Relaxed structures from a DFT study of S on C's site at the stacking fault (4,1) on (0001) in SiC (P63mc); 4H polytype

They can include metastable forms, forms that only their symmetry keeps from distorting, and reference structures, such as a clean host or a free molecule. Many lattices were held, and may come from another functional. Learned potentials proposed many of the starting structures, and made any amorphous part.

A periodic cell with the fault and a point defect at one site (107 C, 1 S and 108 Si atoms), relaxed in r2SCAN:
216
Lattice="9.2277 -5.3276 0 0 10.6552 0 0 0 22.6585" pbc="T T T"
Si 6.16 -0.009 0.015
Si 4.613 2.655 0.003
Si 0 5.33 -0.002
Si 3.069 5.318 0.014
Si 4.615 7.982 0.003
C 7.63 -2.658 1.858
C 3.113 -0.013 1.893
C 6.171 -0.012 1.902
S 0.001 0.06 1.926
C 4.612 2.65 1.896
C 7.671 2.633 1.893
C 1.598 2.669 1.858
C 3.057 5.315 1.902
C 6.115 5.315 1.893
C 0 5.372 1.868
C 1.557 7.96 1.893
C 4.616 7.977 1.896
Si 4.66 -0.905 2.528
Si 6.133 1.739 2.529
Si 3.077 1.771 2.526
Si 4.569 4.422 2.528
Si 0 7.099 2.528
Si 3.096 7.066 2.529
Si 6.151 7.099 2.526
Si 7.758 -0.903 2.566
Si 7.48 4.313 2.607
Si 1.47 4.424 2.566
Si 1.748 9.641 2.607
Si 0 2.4 2.756
C 6.156 -3.555 4.412
C 4.615 -0.894 4.414
C 7.655 -0.861 4.446
C 3.073 1.773 4.412
C 6.143 1.775 4.414
C 4.613 4.433 4.414
C 7.672 4.421 4.437
C 1.574 4.467 4.447
C 0.001 7.099 4.414
C 3.086 7.102 4.414
C 1.557 9.748 4.437
C 0.001 1.744 4.486
Si 4.613 0.88 5.046
Si 0.001 3.578 4.983
Si 4.616 6.207 5.046
Si 0.001 8.865 5.05
Si 6.154 -1.769 5.056
Si 1.54 0.884 5.056
Si 7.676 0.89 5.058
Si 6.127 3.535 5.064
Si 3.075 3.558 5.056
Si 1.552 6.218 5.058
Si 7.688 6.211 5.056
Si 3.101 8.862 5.064
C 6.152 -1.782 6.946
C 1.544 0.883 6.943
C 4.616 0.883 6.939
C 7.691 0.895 6.947
C 3.077 3.546 6.946
C 6.147 3.547 6.947
C 0.001 3.562 6.927
C 1.538 6.223 6.947
C 4.613 6.211 6.939
C 7.685 6.211 6.943
C 0.001 8.882 6.937
C 3.082 8.875 6.947
Si 0.001 1.788 7.548
Si 1.541 -0.888 7.564
Si 4.62 -0.891 7.567
Si 7.699 -0.89 7.556
Si 3.078 1.772 7.566
Si 6.152 1.771 7.567
Si 1.53 4.437 7.556
Si 4.609 4.436 7.567
Si 7.688 4.439 7.564
Si 0.001 7.105 7.567
Si 3.077 7.099 7.567
Si 6.151 7.1 7.566
C 7.689 -0.888 9.448
C 0 1.775 9.443
C 1.539 4.439 9.448
C 7.69 4.437 9.449
C 1.539 9.765 9.449
C 4.615 -0.89 9.452
C 3.077 1.773 9.452
C 6.151 1.774 9.453
C 4.614 4.438 9.452
C 0 7.104 9.453
C 3.078 7.102 9.453
C 6.151 7.101 9.452
Si 7.692 -2.664 10.069
Si 0 0.001 10.069
Si 3.077 -0.002 10.073
Si 6.154 -0.003 10.074
Si 1.537 2.663 10.069
Si 4.614 2.662 10.074
Si 7.69 2.662 10.074
Si 0 5.325 10.071
Si 3.075 5.325 10.073
Si 6.152 5.326 10.073
Si 1.539 7.99 10.074
Si 4.615 7.989 10.074
C 7.69 -2.665 11.959
C 0 -0.001 11.958
C 3.076 -0.002 11.961
C 6.152 -0.002 11.961
C 1.538 2.662 11.959
C 4.614 2.662 11.961
C 7.69 2.662 11.961
C 0 5.326 11.96
C 3.076 5.326 11.961
C 6.152 5.326 11.961
C 1.539 7.99 11.961
C 4.614 7.99 11.961
Si 7.69 -4.441 12.581
Si 6.153 -1.778 12.582
Si 1.538 0.887 12.581
Si 4.614 0.886 12.582
Si 7.69 0.886 12.582
Si 3.076 3.55 12.582
Si 6.152 3.55 12.582
Si 0 3.55 12.581
Si 1.538 6.214 12.582
Si 4.614 6.214 12.582
Si 0 8.878 12.581
Si 3.077 8.878 12.583
C 6.152 -1.778 14.469
C 1.538 0.886 14.469
C 4.614 0.886 14.469
C 7.69 0.886 14.469
C 3.076 3.55 14.469
C 6.152 3.55 14.47
C 0 3.55 14.469
C 1.538 6.214 14.469
C 4.614 6.213 14.469
C 7.69 6.214 14.469
C 0 8.878 14.469
C 3.077 8.877 14.47
Si 4.615 -0.89 15.096
Si 7.69 -0.89 15.096
Si 0 1.774 15.095
Si 3.077 1.774 15.096
Si 6.152 1.773 15.096
Si 1.539 4.438 15.096
Si 4.613 4.437 15.096
Si 7.689 4.438 15.095
Si 0 7.101 15.096
Si 3.076 7.101 15.096
Si 6.151 7.102 15.096
Si 1.539 9.765 15.095
C 4.616 -0.891 16.988
C 7.689 -0.889 16.988
C 0 1.774 16.988
C 3.078 1.774 16.988
C 6.152 1.772 16.988
C 1.539 4.438 16.988
C 4.612 4.437 16.988
C 7.688 4.436 16.988
C 0 7.1 16.988
C 3.076 7.1 16.988
C 6.15 7.101 16.988
C 1.54 9.764 16.988
Si 6.153 -1.779 17.617
Si 1.54 0.886 17.609
Si 4.615 0.884 17.616
Si 7.689 0.886 17.617
Si 3.075 3.549 17.617
Si 6.148 3.546 17.611
Si 0 3.553 17.61
Si 1.539 6.213 17.617
Si 4.613 6.211 17.616
Si 7.688 6.214 17.609
Si 0 8.876 17.608
Si 3.08 8.874 17.611
C 6.154 -1.781 19.51
C 1.54 0.885 19.502
C 4.616 0.881 19.508
C 7.69 0.886 19.51
C 3.074 3.547 19.51
C 6.143 3.542 19.504
C 0 3.558 19.5
C 1.538 6.214 19.51
C 4.612 6.208 19.508
C 7.688 6.212 19.502
C 0 8.877 19.501
C 3.085 8.87 19.504
Si 4.62 -0.894 20.137
Si 7.69 -0.889 20.136
Si 0 1.788 20.103
Si 3.08 1.77 20.13
Si 6.15 1.768 20.136
Si 1.538 4.439 20.136
Si 4.608 4.434 20.137
Si 7.676 4.429 20.102
Si 0 7.102 20.129
Si 3.078 7.095 20.136
Si 6.148 7.098 20.13
Si 1.552 9.757 20.102
C 4.619 -0.897 22.025
C 7.693 -0.892 22.018
C 0 1.787 21.991
C 3.081 1.766 22.014
C 6.151 1.768 22.024
C 1.535 4.435 22.019
C 4.609 4.431 22.025
C 7.673 4.426 21.997
C 0 7.107 22.016
C 3.077 7.095 22.024
C 6.148 7.094 22.014
C 1.556 9.754 21.997
Si 0.001 10.649 22.425
Si 7.679 -2.667 22.653
Si 3.091 -0.004 22.651
Si 7.686 2.649 22.652
Si 1.549 2.66 22.653
Si 6.138 5.324 22.651
Si 1.542 7.977 22.652
